Relaxed structures: R-3c NaNO3(10-14) on C2/c Al2Ge2O7(100)

2 cells of NaNO3(10-14) on 1 of Al2Ge2O7(100), with [20-2-1] along [010]; the film is strained by −2.0% and −3.6% in the plane and +3.7% along its normal. The learned potential PET-MAD placed the film on the substrate, for up to three pairs of terminations. DFT then relaxed up to 6 Å on each side of the interface, with the rest of the substrate held and the rest of the film rigid, and the same atoms of each slab alone.

The interface (Al24Ge24N28Na28O168), relaxed in r2SCAN+rVV10:
272
Lattice="7.7249 0 0 0 9.7034 0 0 0 56" pbc="T T F"
O 3.325 2.94 6.978
O 4.401 7.789 6.979
O 5.543 0.933 7.059
O 2.178 5.785 7.061
Ge 2.691 4.302 7.794
Ge 5.03 9.153 7.792
Al 4.298 1.856 7.871
Al 3.426 6.706 7.873
O 3.518 0.296 8.465
O 4.203 5.147 8.467
O 1.554 3.769 9.019
O 6.169 8.629 9.018
O 4.473 2.219 9.65
O 3.253 7.072 9.651
Al 3.287 0.669 10.222
Al 4.438 5.521 10.224
O 7.193 1.774 10.4
O 5.97 4.431 10.444
O 0.532 6.625 10.397
O 1.756 9.282 10.443
Ge 5.795 2.696 10.735
Ge 1.964 3.609 10.712
Ge 1.93 7.547 10.735
Ge 5.761 8.462 10.712
O 2.126 1.864 10.982
O 5.6 6.717 10.98
Al 0.595 0.73 11.222
O 3.29 4.601 11.15
Al 7.132 5.582 11.222
O 4.436 9.453 11.151
O 0.609 4.174 11.69
O 7.117 9.025 11.69
O 5.168 2.525 12.353
O 2.555 7.378 12.354
O 0.629 0.855 13.034
O 7.096 5.707 13.034
Al 0.591 4.33 13.512
Al 7.134 9.182 13.512
O 3.336 0.558 13.756
O 2.106 3.191 13.751
O 4.389 5.409 13.756
O 5.619 8.042 13.751
Ge 5.785 2.362 13.98
Ge 1.94 7.213 13.98
Ge 1.922 1.458 14.078
Ge 5.803 6.31 14.078
O 5.969 0.629 14.307
O 7.198 3.262 14.303
O 1.756 5.481 14.307
O 0.527 8.114 14.303
Al 3.271 4.342 14.546
Al 4.454 9.193 14.546
O 4.492 2.965 15.024
O 3.233 7.816 15.024
O 1.285 1.291 15.694
O 6.44 6.142 15.694
O 3.233 4.468 16.363
O 4.492 9.32 16.363
Al 4.454 3.091 16.842
Al 3.271 7.943 16.842
O 5.969 1.952 17.08
O 0.527 4.171 17.085
O 1.756 6.804 17.08
O 7.198 9.022 17.085
Ge 1.922 1.123 17.309
Ge 5.803 5.975 17.309
Ge 5.785 0.219 17.408
Ge 1.94 5.071 17.408
O 3.336 2.024 17.632
O 5.619 4.242 17.637
O 4.389 6.875 17.632
O 2.106 9.094 17.637
Al 7.134 3.103 17.876
Al 0.591 7.955 17.876
O 0.629 1.726 18.354
O 7.096 6.578 18.354
O 5.147 0.052 19.024
O 2.578 4.904 19.024
O 7.096 3.229 19.693
O 0.629 8.081 19.693
Al 0.591 1.853 20.171
Al 7.134 6.704 20.171
O 2.106 0.713 20.41
O 4.389 2.932 20.415
O 5.619 5.565 20.41
O 3.336 7.783 20.415
Ge 1.94 4.736 20.639
Ge 5.785 9.588 20.639
Ge 5.803 3.832 20.738
Ge 1.922 8.684 20.738
O 7.198 0.785 20.962
O 1.756 3.004 20.967
O 0.527 5.636 20.962
O 5.969 7.855 20.967
Al 3.271 1.864 21.205
Al 4.454 6.716 21.205
O 4.489 0.476 21.688
O 3.236 5.326 21.687
O 6.421 3.671 22.362
O 1.295 8.518 22.354
O 3.256 2.029 23.017
O 4.456 6.878 23.03
Al 4.452 0.619 23.503
O 0.564 1.609 23.546
Al 3.267 5.465 23.504
O 7.131 6.456 23.546
O 1.736 4.343 23.772
O 5.966 9.172 23.78
Ge 1.894 2.591 23.988
Ge 5.807 3.51 23.987
Ge 5.806 7.419 24.041
Ge 1.937 8.351 23.961
O 5.624 1.772 24.269
O 4.406 4.427 24.322
O 2.103 6.625 24.28
O 3.315 9.286 24.318
Al 7.149 0.68 24.472
Al 0.55 5.572 24.513
O 0.593 8.827 25.014
O 7.144 3.977 25.057
O 2.361 2.317 25.655
O 5.31 7.201 25.707
O 7.416 1.054 26.234
O 0.228 6.012 26.232
Al 7.38 4.415 26.809
Al 0.428 9.149 26.77
Ge 1.209 1.865 26.892
Ge 6.29 6.768 27.1
O 1.691 0.338 27.61
O 0.692 3.318 27.642
O 6.09 5.148 27.713
O 7.13 8.161 27.709
O 4.798 7.503 28.461
O 5.531 2.33 28.88
O 1.177 6.226 29.23
N 4.203 6.918 29.449
O 4.09 5.696 29.475
N 4.753 2.021 29.798
Na 2.44 9.531 29.838
O 1.734 1.999 29.854
Na 2.298 4.294 29.871
Na 6.021 4.449 29.945
Na 6.307 9.108 29.859
O 4.481 0.82 30.029
N 0.449 6.914 29.963
O 0.743 8.097 30.23
N 0.592 2.19 30.33
O 3.774 7.653 30.347
O 7.095 6.454 30.436
O 4.245 2.916 30.532
O 0.208 3.362 30.517
O 7.586 1.231 30.651
O 2.08 5.198 32.057
O 5.95 8.809 32.15
O 2.19 0.238 32.217
O 6.059 4.12 32.325
Na 3.355 2.16 32.803
Na 3.226 7.109 32.797
Na 7.158 2.228 32.93
N 1.394 4.611 32.932
Na 7.101 6.984 32.893
N 5.229 9.448 32.947
O 5.266 0.99 32.953
O 1.46 3.369 33.028
N 5.185 4.673 33.022
O 5.08 5.917 32.992
N 1.365 9.428 33.007
O 1.303 8.188 33.128
O 0.61 0.453 33.679
O 4.418 3.995 33.736
O 0.654 5.26 33.693
O 4.476 8.832 33.732
O 2.829 1.624 35.117
O 2.829 6.475 35.117
O 6.85 2.853 35.168
O 6.85 7.705 35.168
O 5.977 0.972 35.818
O 5.977 5.824 35.818
N 6.084 2.209 35.931
N 6.084 7.061 35.931
N 2.17 2.206 36
Na 0.266 4.636 35.968
Na 4.125 4.636 35.969
N 2.17 7.058 36
Na 0.266 9.488 35.968
Na 4.125 9.487 35.969
O 2.274 3.442 36.103
O 2.274 8.293 36.103
O 1.414 1.563 36.772
O 5.42 2.79 36.81
O 1.414 6.415 36.772
O 5.42 7.642 36.81
O 3.696 0.427 38.22
O 7.401 4.05 38.17
O 3.696 5.279 38.22
O 7.401 8.901 38.17
O 2.823 3.398 38.87
O 2.823 8.249 38.87
Na 0.971 2.21 39.022
Na 4.838 2.21 39.02
N 2.931 4.635 38.984
Na 0.971 7.061 39.022
Na 4.838 7.062 39.02
N 2.931 9.487 38.984
N 6.741 4.632 39.053
N 6.741 9.484 39.053
O 6.846 1.016 39.156
O 6.846 5.868 39.156
O 5.986 3.989 39.825
O 5.986 8.84 39.825
O 2.267 0.365 39.863
O 2.267 5.216 39.863
O 4.248 1.624 41.222
O 4.248 6.475 41.222
O 0.543 2.853 41.273
O 0.543 7.705 41.273
O 7.395 0.972 41.923
O 7.395 5.824 41.923
N 7.502 2.209 42.036
N 7.502 7.061 42.036
N 3.588 2.206 42.105
Na 1.685 4.636 42.073
Na 5.543 4.636 42.075
N 3.588 7.058 42.105
Na 1.685 9.488 42.073
Na 5.543 9.487 42.075
O 3.692 3.442 42.208
O 3.692 8.293 42.208
O 2.833 1.563 42.877
O 6.838 2.79 42.916
O 2.833 6.415 42.877
O 6.838 7.642 42.916
O 5.217 0.377 44.34
O 1.379 4.034 44.341
O 5.217 5.228 44.34
O 1.379 8.886 44.341
O 0.574 1.023 45.125
Na 2.506 2.217 45.148
N 0.609 4.629 45.12
N 4.463 4.63 45.135
O 0.574 5.875 45.125
Na 2.506 7.068 45.148
N 0.609 9.48 45.12
N 4.463 9.482 45.135
Na 6.37 2.19 45.161
O 4.46 3.386 45.175
Na 6.37 7.042 45.161
O 4.46 8.237 45.175
O 3.712 0.424 45.895
O 7.601 3.983 45.898
O 3.712 5.276 45.895
O 7.601 8.835 45.898
O 6.064 1.646 47.448
O 2.204 2.753 47.446
O 6.064 6.498 47.448
O 2.204 7.604 47.446
Na 3.32 4.642 48.123
Na 7.181 4.604 48.122
Na 3.32 9.494 48.123
Na 7.181 9.455 48.122
N 1.408 2.193 48.242
N 1.408 7.045 48.242
O 1.373 0.942 48.283
N 5.271 2.201 48.25
O 5.237 3.452 48.301
O 1.373 5.793 48.283
N 5.271 7.053 48.25
O 5.237 8.303 48.301
O 4.542 1.529 48.987
O 0.675 2.86 48.981
O 4.542 6.38 48.987
O 0.675 7.712 48.981
